Relaxed structures from a DFT study of the reaction Co* + TiCl4(g) → [1 Ti in Co's place, with 2 Cl adsorbed]* + CoCl2(g) at a top Co atom (originally bonded to 5 O) on bare CoO(100)

They can include metastable forms and reference structures, such as a clean host or a free molecule. Learned potentials proposed many of the starting structures, and made any amorphous part.

A slab (Cl2Co63O64Ti, net moment 3 μB), relaxed in r2SCAN+rVV10 with the first 32 atoms held:
130
Lattice="11.9444 0 0 2.9861 11.9028 0 0 0 25" pbc="T T F"
Co 1.493 1.45 6.023
Co 4.479 1.45 6.024
Co 7.465 1.45 6.023
Co 10.451 1.45 6.024
O 2.986 2.96 6
O 5.972 2.96 6
O 8.958 2.96 6
O 11.944 2.96 6
Co 1.493 4.425 6.023
Co 4.479 4.425 6.024
Co 7.465 4.425 6.024
Co 10.452 4.425 6.024
O 2.986 5.935 6
O 5.972 5.935 6
O 8.958 5.935 6
O 11.944 5.935 6
Co 4.479 7.401 6.023
Co 7.465 7.401 6.024
Co 10.451 7.401 6.024
Co 13.438 7.401 6.024
O 2.986 8.911 6
O 5.972 8.911 6
O 8.958 8.911 6
O 11.944 8.911 6
Co 4.479 10.377 6.023
Co 7.465 10.377 6.024
Co 10.451 10.377 6.023
Co 13.438 10.377 6.024
O 2.986 11.887 6
O 5.972 11.887 6
O 8.958 11.887 6
O 11.944 11.887 6
Co 2.983 0.028 8.103
Co 5.973 0.019 8.097
Co 8.96 0.023 8.101
Co 11.943 0.027 8.107
O 1.487 1.52 8.129
O 4.474 1.513 8.116
O 7.46 1.504 8.111
O 10.46 1.516 8.128
Co 2.984 2.996 8.101
Co 5.971 2.994 8.094
Co 8.956 2.992 8.095
Co 11.946 2.997 8.125
O 1.488 4.492 8.12
O 4.473 4.496 8.109
O 7.464 4.484 8.107
O 10.469 4.487 8.115
Co 2.985 5.982 8.101
Co 5.979 5.974 8.09
Co 8.956 5.978 8.091
Co 11.944 5.981 8.117
O 4.479 7.47 8.105
O 7.46 7.479 8.105
O 10.457 7.466 8.127
O 13.438 7.462 8.123
Co 8.966 8.945 8.106
Co 11.946 8.946 8.106
Co 2.98 8.956 8.096
Co 5.974 8.959 8.091
O 4.478 10.447 8.119
O 7.467 10.444 8.121
O 10.454 10.436 8.121
O 13.437 10.443 8.119
O 2.976 0.036 10.216
O 5.968 0.024 10.208
O 8.96 0.008 10.208
O 11.944 0.032 10.23
Co 4.476 1.513 10.223
Co 7.46 1.503 10.22
Co 10.452 1.528 10.243
O 2.998 3.011 10.209
O 5.96 2.999 10.197
O 8.931 2.969 10.18
Co 1.499 4.509 10.199
Co 4.474 4.502 10.193
Co 7.463 4.486 10.214
Co 10.435 4.49 10.182
O 5.979 5.979 10.188
O 8.922 5.999 10.168
Co 4.483 7.488 10.178
Co 7.466 7.479 10.211
Co 13.442 7.452 10.239
O 8.971 8.947 10.217
O 11.963 8.932 10.223
O 2.983 8.968 10.2
O 5.973 8.961 10.203
Co 7.471 10.448 10.225
Co 10.455 10.434 10.225
Co 13.433 10.444 10.23
Co 4.478 10.455 10.227
Co 1.479 1.537 10.251
O 11.957 3.012 10.311
O 3.017 6.02 10.26
O 11.962 5.979 10.264
Co 10.472 7.431 10.261
O 10.27 4.541 12.149
O 1.724 4.655 12.213
O 4.451 7.448 12.24
Co 2.98 0.082 12.319
Co 5.965 0.086 12.309
Co 8.939 0.064 12.309
Co 11.929 0.065 12.321
O 7.446 1.548 12.32
O 10.413 1.502 12.34
O 4.471 1.564 12.33
Co 2.956 3.013 12.314
Co 8.928 3.048 12.304
Co 5.959 3.059 12.281
O 7.408 4.518 12.318
O 4.447 4.594 12.26
Co 6.009 6.034 12.272
Co 8.92 6.036 12.295
O 13.564 7.41 12.333
O 7.46 7.528 12.332
Co 2.986 9.033 12.286
Co 6.002 9.021 12.287
Co 8.973 9.004 12.31
Co 11.917 8.975 12.294
O 13.417 10.433 12.333
O 4.487 10.456 12.331
O 7.469 10.492 12.32
O 10.443 10.475 12.321
O 1.491 1.538 12.365
O 10.487 7.483 12.35
Co 11.869 2.986 12.482
Co 11.883 5.834 12.523
Ti 3.009 6.036 12.495
Cl 11.893 4.252 14.452
Cl 3.183 6.044 14.746

A slab (Cl2Co63O64Ti, net moment 3 μB), relaxed in r2SCAN+rVV10 with the first 32 atoms held:
130
Lattice="11.9444 0 0 2.9861 11.9028 0 0 0 25" pbc="T T F"
Co 1.493 1.45 6.023
Co 4.479 1.45 6.024
Co 7.465 1.45 6.023
Co 10.451 1.45 6.024
O 2.986 2.96 6
O 5.972 2.96 6
O 8.958 2.96 6
O 11.944 2.96 6
Co 1.493 4.425 6.023
Co 4.479 4.425 6.024
Co 7.465 4.425 6.024
Co 10.452 4.425 6.024
O 2.986 5.935 6
O 5.972 5.935 6
O 8.958 5.935 6
O 11.944 5.935 6
Co 4.479 7.401 6.023
Co 7.465 7.401 6.024
Co 10.451 7.401 6.024
Co 13.438 7.401 6.024
O 2.986 8.911 6
O 5.972 8.911 6
O 8.958 8.911 6
O 11.944 8.911 6
Co 4.479 10.377 6.023
Co 7.465 10.377 6.024
Co 10.451 10.377 6.023
Co 13.438 10.377 6.024
O 2.986 11.887 6
O 5.972 11.887 6
O 8.958 11.887 6
O 11.944 11.887 6
Co 2.988 0.026 8.1
Co 5.973 0.023 8.099
Co 8.959 0.022 8.101
Co 11.943 0.022 8.1
O 1.49 1.517 8.115
O 4.482 1.52 8.112
O 7.468 1.519 8.117
O 10.448 1.514 8.116
Co 2.988 2.995 8.098
Co 5.974 3 8.101
Co 8.956 2.999 8.102
Co 11.941 2.994 8.097
O 1.497 4.494 8.109
O 4.477 4.498 8.113
O 7.464 4.493 8.122
O 10.451 4.485 8.114
Co 2.99 5.978 8.106
Co 5.974 5.977 8.105
Co 8.957 5.974 8.102
Co 11.938 5.972 8.093
O 4.482 7.467 8.124
O 7.456 7.471 8.125
O 10.449 7.464 8.113
O 13.443 7.456 8.115
Co 2.987 8.956 8.099
Co 5.972 8.953 8.124
Co 8.959 8.953 8.1
Co 11.945 8.95 8.096
O 4.485 10.439 8.123
O 7.458 10.438 8.124
O 10.456 10.442 8.114
O 13.438 10.437 8.114
O 2.991 0.046 10.199
O 5.985 0.045 10.19
O 8.962 0.018 10.209
O 11.931 0.032 10.198
Co 1.492 1.511 10.223
Co 4.484 1.516 10.224
Co 7.468 1.519 10.226
Co 10.445 1.512 10.227
O 2.99 3.006 10.204
O 5.967 3.015 10.213
O 8.956 3.002 10.214
O 11.94 3.001 10.207
Co 1.495 4.487 10.189
Co 4.47 4.502 10.21
Co 7.457 4.501 10.235
Co 10.448 4.486 10.224
O 5.954 5.975 10.227
O 8.967 5.96 10.203
O 11.939 5.969 10.197
Co 4.474 7.488 10.222
Co 7.47 7.484 10.223
Co 10.452 7.471 10.219
Co 13.448 7.461 10.198
O 11.963 8.939 10.202
O 2.972 8.954 10.213
O 8.982 8.959 10.198
Co 4.49 10.446 10.224
Co 7.465 10.439 10.227
Co 10.45 10.447 10.223
Co 13.441 10.441 10.23
O 2.983 5.978 10.283
O 5.96 8.948 10.297
Co 2.994 0.078 12.312
Co 5.983 0.099 12.307
Co 8.956 0.074 12.309
Co 11.94 0.078 12.304
O 10.449 1.537 12.325
O 1.489 1.572 12.314
O 4.485 1.591 12.321
O 7.469 1.556 12.322
Co 2.977 3.023 12.317
Co 11.937 3.043 12.294
Co 5.965 3.065 12.3
Co 8.945 3.053 12.317
O 7.436 4.516 12.339
O 10.453 4.516 12.341
O 1.534 4.557 12.257
O 4.389 4.586 12.3
Co 8.97 6.031 12.304
Co 11.895 6.022 12.286
Co 6.025 6.08 12.325
O 4.313 7.354 12.29
O 13.504 7.373 12.278
O 7.544 7.464 12.259
O 10.492 7.523 12.317
Co 3.037 9.034 12.312
Co 8.935 9.017 12.325
Co 11.916 9.023 12.276
O 13.429 10.428 12.328
O 4.453 10.531 12.27
O 10.453 10.489 12.316
O 7.518 10.552 12.265
Ti 2.972 6.012 12.522
Co 6.011 9.089 12.519
Cl 5.938 8.743 14.703
Cl 2.883 5.907 14.767

A slab (Cl2Co63O64Ti, net moment 3 μB), relaxed in r2SCAN+rVV10 with the first 32 atoms held:
130
Lattice="11.9444 0 0 2.9861 11.9028 0 0 0 25" pbc="T T F"
Co 1.493 1.45 6.023
Co 4.479 1.45 6.024
Co 7.465 1.45 6.023
Co 10.451 1.45 6.024
O 2.986 2.96 6
O 5.972 2.96 6
O 8.958 2.96 6
O 11.944 2.96 6
Co 1.493 4.425 6.023
Co 4.479 4.425 6.024
Co 7.465 4.425 6.024
Co 10.452 4.425 6.024
O 2.986 5.935 6
O 5.972 5.935 6
O 8.958 5.935 6
O 11.944 5.935 6
Co 4.479 7.401 6.023
Co 7.465 7.401 6.024
Co 10.451 7.401 6.024
Co 13.438 7.401 6.024
O 2.986 8.911 6
O 5.972 8.911 6
O 8.958 8.911 6
O 11.944 8.911 6
Co 4.479 10.377 6.023
Co 7.465 10.377 6.024
Co 10.451 10.377 6.023
Co 13.438 10.377 6.024
O 2.986 11.887 6
O 5.972 11.887 6
O 8.958 11.887 6
O 11.944 11.887 6
Co 2.994 0.027 8.09
Co 5.974 0.018 8.102
Co 8.964 0.017 8.105
Co 11.936 0.026 8.09
O 1.488 1.519 8.106
O 4.492 1.521 8.104
O 7.47 1.51 8.119
O 10.438 1.522 8.107
Co 2.988 2.992 8.093
Co 5.979 2.997 8.097
Co 8.954 3.001 8.1
Co 11.935 2.996 8.094
O 1.491 4.494 8.102
O 4.477 4.5 8.111
O 7.469 4.491 8.118
O 10.446 4.499 8.12
Co 2.98 5.977 8.104
Co 5.979 5.975 8.099
Co 8.955 5.98 8.106
Co 11.939 5.98 8.097
O 4.475 7.467 8.128
O 7.461 7.47 8.126
O 10.449 7.471 8.124
O 13.443 7.463 8.12
Co 11.951 8.95 8.104
Co 2.984 8.955 8.116
Co 5.976 8.951 8.124
Co 8.957 8.952 8.103
O 4.482 10.432 8.115
O 7.463 10.431 8.124
O 10.458 10.435 8.121
O 13.442 10.431 8.125
O 5.983 0.021 10.201
O 8.966 0.011 10.214
O 3.018 0.057 10.165
O 11.909 0.064 10.164
Co 1.489 1.508 10.211
Co 4.491 1.515 10.212
Co 7.471 1.508 10.227
Co 10.436 1.521 10.219
O 2.984 2.998 10.185
O 5.976 3 10.204
O 8.954 3.008 10.214
O 11.925 3.014 10.197
Co 1.48 4.478 10.178
Co 4.465 4.49 10.195
Co 7.462 4.492 10.23
Co 10.444 4.501 10.228
O 5.974 5.963 10.202
O 8.953 5.98 10.226
O 11.945 5.991 10.207
Co 4.467 7.476 10.2
Co 7.455 7.485 10.246
Co 10.454 7.474 10.228
Co 13.472 7.482 10.235
O 11.976 8.937 10.227
O 8.964 8.952 10.215
Co 7.451 10.441 10.242
Co 10.46 10.443 10.226
Co 4.482 10.453 10.182
O 2.944 5.96 10.276
O 2.996 8.95 10.284
O 5.964 8.944 10.302
Co 13.473 10.434 10.26
O 4.469 10.672 12.138
O 1.518 4.559 12.241
O 4.364 7.222 12.211
Co 2.987 0.095 12.29
Co 5.974 0.085 12.305
Co 8.972 0.074 12.309
Co 11.932 0.102 12.291
O 7.466 1.548 12.32
O 1.478 1.619 12.295
O 4.483 1.553 12.317
O 10.441 1.553 12.326
Co 2.975 3.014 12.304
Co 5.958 3.043 12.292
Co 8.947 3.054 12.317
Co 11.93 3.058 12.289
O 4.394 4.51 12.26
O 7.446 4.516 12.345
O 10.445 4.533 12.34
Co 6.022 6.011 12.289
Co 8.954 6.048 12.32
Co 11.902 6.026 12.29
O 10.485 7.522 12.332
Co 8.972 9.022 12.307
Co 11.951 9.03 12.297
O 7.492 10.5 12.322
O 10.463 10.484 12.317
O 13.535 7.384 12.357
O 7.476 7.501 12.35
O 13.456 10.438 12.35
Ti 2.952 5.996 12.497
Co 3.13 9.043 12.515
Co 6.015 9.053 12.489
Cl 4.687 9.032 14.434
Cl 2.95 5.766 14.746
